Relaxed surfaces of Sc4Sn2C (I4/mmm)

Miller indices refer to the conventional cell with roughly a = 4.5 Å, c = 14.9 Å. A slab's termination, or an adsorbate's site, needn't be the most stable one. Unless it was free, the lattice is the bulk crystal's, which may come from another functional.

A (001) slab (2 C, 8 Sc and 4 Sn atoms), relaxed in r2SCAN:
14
Lattice="4.4512 0 0 0 4.4512 0 0 0 26.9976" pbc="T T F"
Sc 0 0 7.518
Sn 2.226 2.226 7.569
C 0 0 9.752
Sc 2.226 0 9.752
Sc 0 2.226 9.752
Sn 2.226 2.226 11.899
Sc 0 0 12.079
Sc 2.226 2.226 14.919
Sn 0 0 15.098
Sc 2.226 0 17.246
Sc 0 2.226 17.246
C 2.226 2.226 17.245
Sn 0 0 19.428
Sc 2.226 2.226 19.479

A (100) slab (5 C, 20 Sc and 10 Sn atoms), relaxed in r2SCAN:
35
Lattice="4.4512 0 0 0 14.9488 0 0 0 23.8024" pbc="T T F"
C 0 0 7.436
Sc 2.226 0 7.426
Sc 2.226 7.474 7.405
Sn 0 5.292 7.55
Sn 0 9.657 7.55
Sc 0 2.351 7.745
Sc 0 12.598 7.745
Sc 0 7.474 9.611
C 2.226 7.474 9.635
Sc 0 0 9.688
Sn 2.226 2.113 9.693
Sc 2.226 5.181 9.665
Sc 2.226 9.767 9.665
Sn 2.226 12.836 9.693
C 0 0 11.901
Sc 2.226 0 11.901
Sc 0 2.329 11.901
Sn 0 5.347 11.901
Sc 2.226 7.474 11.901
Sn 0 9.602 11.901
Sc 0 12.62 11.901
Sc 0 0 14.114
Sn 2.226 2.113 14.109
Sc 2.226 5.181 14.138
Sc 2.226 9.767 14.138
Sn 2.226 12.836 14.109
Sc 0 7.474 14.192
C 2.226 7.474 14.167
Sc 0 2.351 16.057
Sc 0 12.598 16.057
Sn 0 5.292 16.252
Sn 0 9.657 16.252
C 0 0 16.367
Sc 2.226 0 16.376
Sc 2.226 7.474 16.397

A (110) slab (4 C, 16 Sc and 8 Sn atoms), relaxed in r2SCAN:
28
Lattice="6.2949 0 0 -3.1475 7.4744 0 0 0 27.4899" pbc="T T F"
Sc 1.815 0 7.721
C 0.113 0 8.932
Sn 3.081 2.211 9.075
Sn -0.066 5.263 9.075
Sc -0.029 2.294 9.165
Sc 3.118 5.18 9.165
Sc 4.623 0 10.415
Sc 1.517 0 10.685
C 3.161 0 12.156
Sn -0.023 2.129 12.189
Sc 3.14 2.316 12.182
Sc -0.008 5.158 12.182
Sn 3.125 5.345 12.189
Sc 4.761 0 13.691
Sc 1.614 0 13.799
C 0.014 0 15.334
Sn 3.125 2.129 15.301
Sc -0.008 2.316 15.308
Sc 3.14 5.158 15.308
Sn -0.023 5.345 15.301
Sc 4.664 0 16.805
Sc 1.475 0 17.075
Sc 3.118 2.294 18.324
Sc -0.029 5.18 18.324
Sn -0.066 2.211 18.415
Sn 3.081 5.263 18.415
C 3.26 0 18.558
Sc 4.963 0 19.769

A (312) slab (16 C, 64 Sc and 32 Sn atoms), relaxed in r2SCAN:
112
Lattice="13.5886 0 0 -3.8483 15.757 0 0 0 25.9662" pbc="T T F"
Sn 6.95 2.25 7.912
Sn 5.059 10.111 7.946
Sc 7.628 14.952 7.955
Sc 4.006 2.676 8.174
Sc 9.775 6.874 8.194
Sc 2.116 10.547 8.18
Sc -0.305 5.889 8.432
Sc -2.117 13.751 8.364
C 9.595 14.616 8.449
Sn 1.167 3.52 8.454
Sn -0.697 11.339 8.45
Sc 8.575 0.014 8.827
C 8.027 5.906 8.798
Sc 6.76 7.873 8.77
C 6.069 13.762 8.81
Sc 7.227 11.803 9.23
Sc 9.12 3.85 9.285
Sn 1.48 7.92 9.34
Sn 3.447 0.064 9.375
Sc 0.407 0.764 9.394
Sc 6.218 4.656 9.385
Sc -1.472 8.702 9.429
Sc 4.303 12.523 9.396
Sn 10.941 1.46 9.842
Sn 9.082 9.328 9.785
Sc 3.016 5.43 9.946
Sc 1.115 13.308 9.941
C 4.38 3.624 10.127
C 2.47 11.482 10.146
Sn 9.439 13.672 10.547
Sn 11.326 5.799 10.565
Sc 5.682 1.691 10.67
Sc 3.768 9.563 10.681
Sc 2.568 2.492 10.911
Sc 8.361 6.421 10.947
Sc 0.667 10.376 10.938
Sc 6.438 14.323 10.922
Sc -0.504 3.336 11.127
Sc -2.409 11.223 11.102
Sn 5.371 7.083 11.249
Sn 3.426 14.952 11.285
C -1.194 9.309 11.544
C 0.726 1.437 11.566
Sn 7.732 3.647 12
Sc 0.057 7.423 12
Sn 5.82 11.522 12.019
Sc -1.848 15.33 12.019
Sc 12.484 0.395 12.24
Sc 10.557 8.257 12.223
Sc 4.772 4.293 12.289
Sc 2.857 12.169 12.295
Sc 9.394 1.168 12.544
Sn 1.734 4.948 12.622
Sc 7.496 9.036 12.551
Sn -0.186 12.841 12.619
C 8.748 7.168 12.986
C 6.824 15.043 12.981
Sn 4.098 1.506 13.344
Sn 2.17 9.37 13.347
Sc 10.026 5.286 13.422
Sc 8.076 13.175 13.416
Sc 1.061 2.161 13.678
Sc 6.937 6.059 13.727
Sc -0.873 10.042 13.671
Sc 5.016 13.954 13.743
Sc 3.832 6.881 13.947
Sn 9.752 10.689 13.948
Sn 11.689 2.807 13.966
Sc 1.927 14.788 13.966
C 5.106 5.017 14.4
C 3.178 12.902 14.422
Sn -1.442 7.259 14.681
Sn -3.387 15.128 14.718
Sc 6.336 3.118 14.839
Sc 4.393 10.988 14.865
Sc 11.06 0.033 15.019
Sc 9.135 7.888 15.044
Sc 1.317 11.835 15.029
Sc 3.264 3.962 15.055
Sc 0.151 4.763 15.297
Sc -1.784 12.648 15.286
Sn 8.095 0.655 15.402
Sn 6.133 8.539 15.419
C 1.452 2.83 15.839
C -0.487 10.729 15.82
Sc 2.816 1.024 16.02
Sc 0.869 8.903 16.025
Sn 8.48 4.994 16.124
Sn 6.491 12.883 16.181
Sc 3.455 13.509 16.538
Sc -0.386 1.798 16.581
Sc 5.425 5.69 16.572
Sn 2.386 6.39 16.591
Sc -2.319 9.688 16.571
Sn 0.504 14.291 16.627
Sc 10.301 2.604 16.681
Sc 8.346 10.408 16.736
Sc 10.846 6.44 17.139
C 11.394 0.548 17.168
C 9.503 8.449 17.157
Sc 8.813 14.338 17.196
Sc 6.137 0.565 17.534
Sn 4.665 2.934 17.513
C 5.977 7.595 17.517
Sn 2.681 10.872 17.516
Sc 4.101 8.46 17.602
Sc 1.826 3.779 17.792
Sc -0.132 11.664 17.786
Sc 5.798 15.337 17.772
Sc 7.945 7.259 18.012
Sn 10.513 12.1 18.02
Sn 12.471 4.204 18.054

A (211) slab (12 C, 48 Sc and 24 Sn atoms), relaxed in r2SCAN:
84
Lattice="9.9532 0 0 -3.9813 15.0807 0 0 0 26.7393" pbc="T T F"
Sc -2.052 15.042 7.572
Sn -0.046 5.357 7.817
Sn 3.079 12.839 7.844
Sc 3.268 9.821 8.273
C 0.12 0.204 8.438
Sc 0.257 2.524 8.499
Sc 7.789 7.38 8.476
C 2.951 7.696 8.473
Sc 1.072 14.931 8.451
Sc 2.967 5.503 8.588
Sc 5.91 12.801 8.919
Sn 3.145 2.263 9.009
Sn 6.067 9.827 9.204
Sc 8.015 0.111 9.301
Sc 0.979 7.676 9.303
Sn -1.018 13.12 9.617
Sn 5.944 5.511 9.816
C 6.003 0.312 10.315
Sc 5.914 2.611 10.262
Sc 4.076 7.775 10.31
C -1.046 7.878 10.289
Sc -1.141 10.164 10.273
Sc 0.997 0.281 10.496
Sc -1.009 5.478 10.698
Sc 2.04 13.007 10.693
Sn 1.948 10.05 11.081
Sn 8.956 2.509 11.164
Sc 3.995 0.388 11.389
Sc 6.948 7.906 11.405
Sn 1.976 5.829 11.639
Sn 5 13.387 11.71
Sc 2.008 2.833 12.131
Sc 4.98 10.356 12.058
Sc -0.014 8.056 12.316
C 2.029 0.538 12.417
Sc 7.003 0.517 12.361
C 4.975 8.081 12.396
Sc 4.942 5.769 12.685
Sc -1.984 13.322 12.734
Sn 4.969 2.76 13.103
Sn -2.01 10.313 13.158
Sc 2.959 8.196 13.284
Sc 0.027 0.658 13.455
Sn 7.97 6.094 13.636
Sn 1.015 13.622 13.581
Sc 0.988 10.613 14.005
Sc 7.997 3.086 14.054
C 7.965 0.773 14.343
C 0.957 8.317 14.322
Sc 3 0.798 14.423
Sc 5.936 8.337 14.378
Sc 0.978 6.021 14.609
Sc 3.978 13.579 14.681
Sn 3.957 10.547 15.03
Sn 1.01 3.025 15.1
Sc 5.991 0.948 15.334
Sc -1.009 8.467 15.35
Sn 3.983 6.345 15.575
Sn -2.943 13.885 15.658
Sc 3.995 3.376 16.042
Sc 6.918 10.928 16.046
Sc 1.989 8.573 16.243
Sc 8.863 1.079 16.429
C 6.936 8.542 16.425
C 4.032 0.976 16.451
Sc 7.025 6.243 16.477
Sc 0.145 13.771 16.466
Sn 6.995 3.344 16.923
Sn 0.022 10.815 17.122
Sc 2.007 1.178 17.436
Sc 4.924 8.744 17.438
Sn 2.891 14.108 17.536
Sn -0.159 6.591 17.73
Sc 3.048 11.134 17.82
Sc 0.019 3.351 18.151
Sc 2.729 6.33 18.24
C 0.035 1.158 18.266
Sc 5.151 1.475 18.263
C 2.866 8.651 18.302
Sc -2.068 9.004 18.288
Sc 5.69 14.114 18.466
Sn 3.032 3.497 18.922
Sn 5.879 11.096 18.895
Sc 1.057 8.893 19.167

A (301) slab (14 C, 56 Sc and 28 Sn atoms), relaxed in r2SCAN with the first 34 atoms held:
98
Lattice="4.4512 0 0 0 45.0667 0 0 0 25.2353" pbc="T T F"
Sn 2.226 12.528 10.93
Sn 0 35.062 10.93
Sc 0 14.656 11.141
Sc 2.226 37.189 11.141
Sn 2.226 16.783 11.352
Sn 0 39.317 11.352
Sc 2.226 19.793 11.651
Sc 0 42.327 11.651
Sc 0 22.094 11.879
C 2.226 22.094 11.879
C 0 44.627 11.879
Sc 2.226 44.627 11.879
Sc 0 1.861 12.108
Sc 2.226 24.394 12.108
Sn 0 4.871 12.407
Sn 2.226 27.404 12.407
Sc 2.226 6.998 12.618
Sc 0 29.532 12.618
Sn 0 9.126 12.829
Sn 2.226 31.659 12.829
Sc 0 12.136 13.128
Sc 2.226 34.669 13.128
C 0 14.436 13.356
Sc 2.226 14.436 13.356
Sc 0 36.969 13.356
C 2.226 36.969 13.356
Sc 0 16.736 13.584
Sc 2.226 39.27 13.584
Sn 0 19.746 13.883
Sn 2.226 42.28 13.883
Sc 2.226 21.874 14.094
Sc 0 44.407 14.094
Sn 2.226 1.468 14.305
Sn 0 24.001 14.305
Sc 2.226 0.083 7.468
C 0 0.502 7.52
Sn 2.226 28.132 7.923
Sn 0 5.418 8.043
Sc 2.226 7.51 8.146
Sc 0 2.49 8.161
Sc 0 30.175 8.155
Sn 0 9.636 8.54
Sc 2.226 25.474 8.53
Sn 2.226 32.242 8.579
C 0 14.899 8.88
Sc 2.226 14.882 8.924
Sc 2.226 35.119 8.94
Sc 0 37.441 8.91
C 2.226 37.452 8.883
Sc 0 12.529 8.966
Sc 0 17.167 9.429
Sc 2.226 39.717 9.435
Sn 2.226 42.685 9.496
Sn 0 20.123 9.6
Sc 0 44.728 9.575
Sc 2.226 22.164 9.65
Sn 0 24.34 9.883
Sn 2.226 1.902 10.013
Sc 0 27.579 10.144
Sc 2.226 4.965 10.153
Sc 0 7.249 10.363
C 2.226 7.251 10.372
C 0 29.813 10.369
Sc 2.226 29.837 10.363
Sc 2.226 9.518 10.643
Sc 0 32.09 10.671
Sc 2.226 4.478 14.592
Sc 0 26.973 14.565
Sc 0 6.747 14.872
C 2.226 6.746 14.863
C 0 29.25 14.866
Sc 2.226 29.226 14.872
Sc 2.226 9.032 15.082
Sc 0 31.484 15.091
Sn 2.226 12.094 15.223
Sn 0 34.723 15.352
Sc 2.226 36.899 15.585
Sn 0 38.94 15.635
Sc 0 14.335 15.66
Sn 2.226 16.378 15.74
Sc 2.226 19.346 15.8
Sc 0 41.896 15.806
Sc 0 1.468 16.269
Sc 0 21.622 16.326
Sc 2.226 23.944 16.296
Sc 2.226 44.182 16.312
C 2.226 21.611 16.353
C 0 44.164 16.355
Sn 0 4.361 16.695
Sn 2.226 26.821 16.657
Sc 2.226 33.589 16.706
Sc 2.226 6.486 17.089
Sc 0 11.507 17.074
Sc 0 28.888 17.08
Sn 0 8.579 17.192
Sn 2.226 30.931 17.312
C 0 13.495 17.715
Sc 2.226 13.913 17.767

A (211) slab (6 C, 24 Sc and 12 Sn atoms), relaxed in r2SCAN with the first 16 atoms held:
42
Lattice="8.1101 0 0 -3.6645 9.254 0 0 0 26.4571" pbc="T T F"
Sn 2.475 7.403 11.114
Sc 6.278 3.556 11.396
Sn -1.694 8.964 11.679
Sc 4.758 0.814 12.078
C 6.889 1.657 12.383
Sc 5.056 6.284 12.383
Sc 0.909 2.501 12.688
Sn 3.697 3.605 13.087
Sc 3.835 9.012 13.37
Sn -0.473 5.165 13.652
Sc 2.315 6.269 14.051
Sc 6.278 2.486 14.356
C 4.446 7.113 14.356
Sc -1.534 7.957 14.661
Sn 1.254 9.061 15.061
Sc 5.056 5.214 15.343
Sc -0.63 1.822 7.544
Sn -0.532 7.343 7.827
C 7.941 0.038 8.393
Sc -1.74 4.738 8.448
Sc 2.077 8.538 8.436
Sc 2.126 0.743 8.869
Sn 4.901 2.076 8.991
Sc 5.049 7.384 9.308
Sn 0.746 3.473 9.597
Sc 3.52 4.542 10.228
C 5.625 5.45 10.332
Sc 7.505 0.823 10.454
Sc -0.302 6.325 10.725
Sn 0.715 1.372 15.615
Sc 3.488 2.451 16.004
C 5.706 3.355 16.418
Sc 3.852 7.836 16.416
Sc -0.295 4.265 16.49
Sn 2.438 5.252 16.906
Sc 6.244 1.398 17.398
Sn -1.584 6.748 17.531
Sc 1.28 7.988 18.079
Sc 4.845 4.209 18.239
C 3.334 8.841 18.246
Sc 0.983 0.076 18.46
Sn 3.675 1.477 18.854

A (301) slab (7 C, 28 Sc and 14 Sn atoms), relaxed in r2SCAN with the first 19 atoms held:
49
Lattice="4.4512 0 0 -2.2256 22.5333 0 0 0 24.9366" pbc="T T F"
Sc 0 22.094 10.631
C 2.226 22.094 10.631
Sc 0 1.861 10.86
Sn 0 4.871 11.158
Sc 2.226 6.998 11.37
Sn 0 9.126 11.581
Sc 0 12.136 11.879
C 0 14.436 12.108
Sc 2.226 14.436 12.108
Sc 0 16.736 12.336
Sn 0 19.746 12.635
Sc 2.226 21.874 12.846
Sn 2.226 1.468 13.057
Sc 2.226 4.478 13.356
Sc 0 6.778 13.584
C 2.226 6.778 13.584
Sc 2.226 9.079 13.813
Sn 2.226 12.089 14.111
Sc 0 14.216 14.322
Sc 0 12.78 7.587
Sc 2.226 14.944 7.597
C 0 14.966 7.657
Sc 0 17.25 8.252
Sn 0 20.166 8.33
Sc 2.226 22.322 8.402
Sn 2.226 1.911 8.747
Sc 0 7.232 9.081
C 2.226 7.174 9.112
Sc 2.226 4.821 9.228
Sc 2.226 9.432 9.53
Sn 2.226 12.529 9.613
Sc 0 14.666 9.905
Sn 2.226 16.753 10.14
Sc 2.226 19.81 10.408
Sn 2.226 16.311 14.528
Sc 2.226 19.354 14.803
Sc 0 21.63 15.054
C 2.226 21.609 15.08
Sc 0 1.408 15.309
Sn 0 4.443 15.424
Sc 2.226 6.561 15.811
Sn 0 8.748 15.856
Sc 0 11.686 16.033
Sc 0 16.35 16.498
C 0 14 16.565
Sc 2.226 13.987 16.584
Sn 0 19.294 16.944
Sc 2.226 21.36 17.312
Sn 2.226 0.854 17.429

A (310) slab (8 C, 32 Sc and 16 Sn atoms), relaxed in r2SCAN with the first 16 atoms held:
56
Lattice="10.2664 0 0 0.6169 10.2479 0 0 0 26.1607" pbc="T T F"
Sc 9.784 0.512 11.673
Sc 4.959 5.636 11.673
Sn 2.521 0.441 12.377
Sc 4.724 2.514 12.377
C 6.407 4.099 12.377
Sc 8.09 5.684 12.377
Sn 10.292 7.757 12.377
Sc 7.854 2.562 13.08
Sc 3.029 7.686 13.08
C 9.301 1.025 13.784
Sc 0.718 2.609 13.784
Sn 2.92 4.683 13.784
Sn 6.033 7.614 13.784
Sc 8.235 9.688 13.784
Sc 5.924 4.612 14.488
Sc 1.099 9.735 14.488
Sc 1.367 9.451 7.528
C 7.419 3.024 8.204
Sc 5.603 1.766 8.323
Sc 8.783 4.761 8.323
Sn 0.893 6.695 8.263
Sn 4.147 9.759 8.263
Sc 3.981 6.675 8.829
Sc 8.773 1.586 8.946
C 10.265 0.001 9.383
Sn 3.828 3.694 9.644
Sn 6.966 6.649 9.644
Sc 1.784 1.538 9.69
Sc 9.241 8.56 9.69
Sc 6.782 3.701 10.209
Sc 2.091 8.683 10.278
C 3.52 7.165 10.924
Sn 6.802 0.585 10.953
Sn 9.891 3.493 10.953
Sc 1.829 5.549 10.961
Sc 5.234 8.755 10.961
Sn 5.803 1.639 15.206
Sn 8.899 4.554 15.206
Sc 0.879 6.604 15.2
C 2.545 8.201 15.22
Sc 4.239 9.768 15.2
Sc 8.807 1.55 15.847
Sc 4.006 6.649 16.074
Sc 3.698 3.637 16.504
Sc 7.031 6.775 16.504
C 5.503 5.059 16.614
Sn 1.561 1.402 16.676
Sn 9.39 8.774 16.676
Sc 6.905 3.57 17.29
Sc 2.158 8.611 17.332
Sc 6.696 0.314 17.677
Sc 10.167 3.583 17.677
Sn 1.884 5.655 17.876
Sn 5.125 8.707 17.876
C 8.363 2.022 18.06
Sc 9.721 0.579 18.605

A (323) slab (9 C, 36 Sc and 18 Sn atoms), relaxed in r2SCAN with the first 25 atoms held:
63
Lattice="10.2664 0 0 0.348 12.0376 0 0 0 25.8548" pbc="T T F"
Sn 8.311 8.308 11.045
C 8.337 0.056 11.13
Sc 3.377 6.075 11.13
Sn 8.71 3.841 11.215
Sc 5.307 8.488 11.729
Sc 10.367 10.609 11.686
Sc 0.247 6.366 11.772
Sn 1.556 1.096 12.243
C 1.93 4.882 12.328
Sc 7.237 10.901 12.328
Sn 2.303 8.668 12.413
Sc 8.819 1.276 12.927
Sc 3.613 3.398 12.884
Sc 4.107 11.192 12.971
Sn 5.416 5.923 13.442
Sc 0.482 3.689 13.527
C 5.79 9.708 13.527
Sn 5.815 1.456 13.612
Sc 2.412 6.102 14.126
Sc 7.473 8.224 14.082
Sc 7.618 3.981 14.169
Sn 9.276 10.749 14.64
C 9.301 2.497 14.725
Sc 4.342 8.516 14.725
Sn 9.675 6.282 14.81
Sn 7.38 5.929 7.541
Sc 2.376 3.559 7.639
C 8.042 9.302 7.831
Sc 4.515 5.963 8.192
Sc 9.606 8.129 8.283
Sc 9.6 4.204 8.427
Sc 6.344 8.472 8.62
C 0.945 2.554 8.679
Sn 1.535 6.171 8.666
Sn 0.954 10.737 8.763
Sc 8.24 10.859 9.148
Sc 2.556 0.869 9.443
Sc 3.04 8.808 9.552
Sn 4.448 3.421 9.775
Sc 9.799 1.224 9.857
C 4.778 7.284 9.85
Sn 5.203 11.053 10.01
Sc 6.566 5.831 10.517
Sc 1.456 3.639 10.574
Sc 6.583 1.508 10.727
Sc 0.796 0.986 15.115
Sc 1.174 8.839 15.333
Sc 6.16 10.905 15.403
Sn 2.512 3.521 15.922
Sn 3.215 11.115 15.908
Sc 7.833 1.28 15.956
C 2.921 7.292 16.036
Sc 4.706 5.784 16.316
Sc 9.762 3.663 16.516
Sc 4.899 1.494 16.703
Sn 6.204 8.356 17.032
C 6.5 0.052 17.076
Sc 1.436 6.173 17.122
Sn 6.904 3.914 17.173
Sc 8.357 6.559 17.382
Sc 3.255 8.736 17.64
Sc 8.216 10.495 17.562
Sn 0.249 8.489 18.291

A (107) slab (6 C, 24 Sc and 12 Sn atoms), relaxed in r2SCAN with the first 21 atoms held:
42
Lattice="4.4512 0 0 -2.2256 17.2794 0 0 0 29.5014" pbc="T T F"
Sc 0 9.48 12.107
C 0 14.493 12.266
Sc 2.226 14.493 12.266
Sc 2.226 2.226 12.424
Sn 0 0.145 13.23
Sn 2.226 7.548 13.226
Sc 0 12.486 13.228
Sc 0 5.466 14.032
C 0 10.479 14.191
Sc 2.226 10.479 14.191
Sc 0 15.493 14.35
Sn 2.226 3.535 15.152
Sc 0 8.473 15.154
Sn 2.226 13.411 15.156
Sc 0 1.453 15.958
C 0 6.466 16.116
Sc 2.226 6.466 16.116
Sc 0 11.479 16.275
Sc 0 4.46 17.079
Sn 2.226 9.398 17.081
Sn 0 16.801 17.077
Sn 0 2.329 7.61
Sc 2.226 0.306 8.351
Sc 2.226 3.296 9.412
Sn 2.226 15.54 9.354
Sc 0 13.535 10.243
Sc 0 1.226 10.366
C 2.226 1.246 10.358
Sn 2.226 11.536 11.262
Sc 0 16.512 11.295
Sn 0 4.022 11.375
Sc 2.226 14.886 17.756
Sc 2.226 2.472 18.033
C 0 2.448 18.051
Sc 0 7.43 18.129
Sc 0 0.431 18.968
Sn 2.226 5.392 19.063
Sc 0 15.549 19.926
C 2.226 15.642 19.909
Sc 0 3.408 20.043
Sn 2.226 1.302 20.955
Sc 2.226 16.742 21.759

A (111) slab (14 C, 56 Sc and 28 Sn atoms), relaxed in r2SCAN with the first 36 atoms held:
98
Lattice="12.5899 0 0 -3.1475 15.2765 0 0 0 25.6798" pbc="T T F"
Sn 0 1.444 10.97
Sn 6.295 1.444 10.97
Sc 3.147 1.614 11.006
Sc 9.442 1.614 11.006
Sc 0 4.404 11.594
Sc 6.295 4.404 11.594
Sn 3.147 4.574 11.629
Sn 9.442 4.574 11.629
C 0 6.666 12.07
C 6.295 6.666 12.07
Sc -1.574 14.304 12.07
Sc 1.574 14.304 12.07
Sc 4.721 14.304 12.07
Sc 7.869 14.304 12.07
Sn 3.147 8.758 12.51
Sn 9.442 8.758 12.51
Sc 0 8.928 12.546
Sc 6.295 8.928 12.546
Sc 3.147 11.718 13.134
Sc 9.442 11.718 13.134
Sn 0 11.888 13.169
Sn 6.295 11.888 13.169
Sc 1.574 6.341 13.61
Sc 4.721 6.341 13.61
Sc 7.869 6.341 13.61
Sc 11.016 6.341 13.61
C 3.147 13.98 13.61
C 9.442 13.98 13.61
Sn 3.147 0.795 14.05
Sn 9.442 0.795 14.05
Sc 0 0.965 14.086
Sc 6.295 0.965 14.086
Sc 3.147 3.755 14.674
Sc 9.442 3.755 14.674
Sn 0 3.925 14.709
Sn 6.295 3.925 14.709
C -0.01 0.4 7.695
Sc -1.345 7.633 7.675
Sc 4.934 7.647 7.673
Sn 3.3 2.073 7.972
Sn 9.246 2.069 7.972
Sc -0.025 2.366 8.019
Sc 6.268 2.508 8.267
Sc 3.138 5.017 8.636
Sc 9.461 5.014 8.636
Sn -0.035 5.247 8.584
Sn 6.265 5.287 8.583
Sc -1.61 15.008 8.833
Sc 7.878 15.003 8.82
C 3.269 7.365 8.891
C 9.568 7.365 8.891
Sc 1.552 14.988 9.002
Sc 4.719 14.986 9.013
Sn -0.043 9.453 9.5
Sn 6.248 9.452 9.493
Sc 3.138 9.549 9.592
Sc 9.441 9.555 9.591
Sn 3.133 12.56 9.995
Sn 9.428 12.535 10.084
Sc -0.027 12.282 10.257
Sc 6.286 12.281 10.26
Sc 1.509 7.025 10.367
Sc 7.818 7.036 10.389
C 0.029 14.552 10.449
C 6.255 14.551 10.448
Sc 4.69 6.989 10.586
Sc 10.987 6.979 10.578
Sc 1.546 13.668 15.103
Sc 7.837 13.654 15.093
C 3.108 6.094 15.231
C 9.472 6.093 15.231
Sc -1.626 13.61 15.292
Sc 4.658 13.619 15.312
Sc 3.139 8.364 15.42
Sc 9.416 8.364 15.422
Sn 6.28 8.109 15.596
Sn -0.013 8.086 15.684
Sc -0.001 11.098 16.094
Sc 6.285 11.088 16.083
Sn 3.103 11.192 16.181
Sn 9.397 11.193 16.186
Sc 1.571 5.659 16.667
Sc 10.995 5.658 16.678
Sc 7.833 5.638 16.847
C 0.125 13.279 16.788
C 6.417 13.281 16.79
Sc 4.731 5.641 16.858
Sc 9.434 0.349 17.044
Sc 3.166 0.357 17.044
Sn 6.259 0.121 17.095
Sn 12.559 0.081 17.097
Sc -0.028 2.861 17.413
Sc 6.273 3.003 17.661
Sn 2.951 3.299 17.707
Sn 9.595 3.296 17.708
C 6.285 4.969 17.985
Sc 1.802 13.014 18.004
Sc 8.081 12.997 18.007

A (101) slab (8 C, 32 Sc and 16 Sn atoms), relaxed in r2SCAN with the first 30 atoms held:
56
Lattice="8.1101 0 0 2.443 8.5606 0 0 0 31.9643" pbc="T T F"
Sc 3.537 1.305 11.716
Sc 4.758 5.585 11.716
C 5.667 0.697 12.376
Sc 6.278 2.837 12.376
C 6.889 4.977 12.376
Sc 7.499 7.118 12.376
Sc 7.797 0.089 13.035
Sc 9.019 4.37 13.035
Sn 3.697 3.574 13.899
Sn 4.918 7.854 13.899
Sc 5.056 0.871 14.509
Sc 6.278 5.152 14.509
Sn 7.637 2.449 15.119
Sn 8.859 6.73 15.119
Sc 2.315 1.654 15.982
Sc 3.537 5.934 15.982
C 4.446 1.046 16.642
Sc 5.056 3.186 16.642
C 5.667 5.326 16.642
Sc 6.278 7.466 16.642
Sc 6.576 0.438 17.302
Sc 7.797 4.718 17.302
Sn 2.475 3.923 18.165
Sn 3.697 8.203 18.165
Sc 3.835 1.22 18.775
Sc 5.056 5.5 18.775
Sn 6.416 2.798 19.385
Sn 7.637 7.078 19.385
Sc 1.094 2.002 20.248
Sc 2.315 6.283 20.248
Sc 6.004 5.242 7.798
C 8.115 4.628 8.046
Sc 8.851 6.843 8.046
Sc 7.485 2.408 8.132
C 7.32 0.253 8.251
Sc 2.077 4.165 8.955
Sc 3.419 8.182 9.13
Sn 4.914 3.224 9.574
Sn 6.244 7.492 9.583
Sc 6.253 0.535 10.183
Sc 7.528 4.797 10.274
Sn 0.772 2.133 10.848
Sn 1.942 6.361 10.926
C 3.218 1.397 20.916
Sc 3.838 3.536 20.909
C 4.408 5.686 20.925
Sc 5.056 7.813 20.897
Sc 5.338 0.743 21.567
Sc 6.562 5.11 21.571
Sn 1.297 4.274 22.369
Sn 2.553 8.532 22.395
Sc 2.662 1.55 23.062
Sc 3.819 5.857 23.078
Sc 7.668 2.462 23.648
Sn 5.049 3.212 23.59
Sn 6.32 7.432 23.56

A (213) slab (12 C, 48 Sc and 24 Sn atoms), relaxed in r2SCAN:
84
Lattice="9.9532 0 0 -1.9906 16.0975 0 0 0 26.1249" pbc="T T F"
Sc 6.803 8.272 7.563
Sc 6.345 2.662 7.835
Sn 8.134 10.794 8.193
Sn 2.076 6.405 8.401
Sc 0.049 8.498 8.443
Sn 1.039 14.596 8.387
Sc 0.885 0.719 8.603
C 6.002 0.792 8.568
C 5.103 8.375 8.575
Sn 9.072 3.089 8.716
Sc -1.481 13.479 8.791
Sc 3.094 9.033 9.149
Sc 3.973 14.823 9.245
Sc 4.022 1.102 9.363
Sc 1.08 11.678 9.444
Sc 1.906 3.774 9.648
Sc 4.918 6.545 9.603
Sn 7.986 7.112 10.1
C 1.051 9.49 10.081
Sc 5.962 9.585 10.177
Sc 7.106 1.405 10.348
C 1.997 1.505 10.281
Sn 3.97 11.89 10.315
Sn 5.014 3.738 10.438
Sn 6.978 15.246 10.362
Sc 1.078 7.326 11.124
Sc -1 9.889 11.083
Sc 0.047 15.472 11.248
Sc 0.03 1.877 11.341
Sc 7.988 4.362 11.321
Sc 6.845 12.423 11.389
Sn 3.987 7.935 12.04
Sc 2.019 10.225 12.004
Sn 3.017 15.972 12.012
C 6.97 10.258 12.072
Sn -0.06 12.601 12.127
Sc 3.014 2.245 12.177
C 8.005 2.21 12.259
Sn 1.003 4.582 12.425
Sc 6.954 8.097 12.901
Sc 4.955 10.624 13.018
Sc 2.98 13.121 12.971
Sc 5.994 2.594 13.107
Sc 7.969 0.097 13.154
Sc 3.994 5.121 13.224
Sn -0.008 8.637 13.7
C 2.943 11.008 13.866
Sc 7.935 10.973 13.947
Sn 1.056 0.618 13.998
C 3.979 2.96 14.053
Sc 8.929 2.993 14.121
Sn 6.961 5.283 14.085
Sn 5.941 13.344 14.113
Sc 4.103 0.795 14.736
Sc 2.961 8.856 14.804
Sc 0.966 11.341 14.784
Sc -1.043 13.844 14.876
Sc 1.995 3.329 15.041
Sc -0.082 5.892 15.001
Sn 5.934 9.48 15.687
Sn 6.978 1.328 15.81
C -1.002 11.713 15.844
Sc 3.843 11.814 15.777
Sn 1.98 14.07 15.763
Sc 4.986 3.633 15.948
C -0.055 3.728 16.044
Sn 2.962 6.107 16.025
Sc 6.03 6.673 16.522
Sc -0.911 9.444 16.477
Sc -0.084 1.54 16.681
Sc 6.926 12.116 16.762
Sc 4.985 14.493 16.88
Sc 7.854 4.185 16.976
Sc 0.486 15.837 17.333
Sn 1.876 10.129 17.409
Sc 0.11 12.499 17.522
C 5.845 4.843 17.55
C 4.946 12.426 17.557
Sc 0.946 4.721 17.682
Sn 8.873 6.813 17.724
Sn 7.919 14.72 17.737
Sn 2.815 2.424 17.932
Sc 4.603 10.557 18.29
Sc 4.145 4.946 18.562
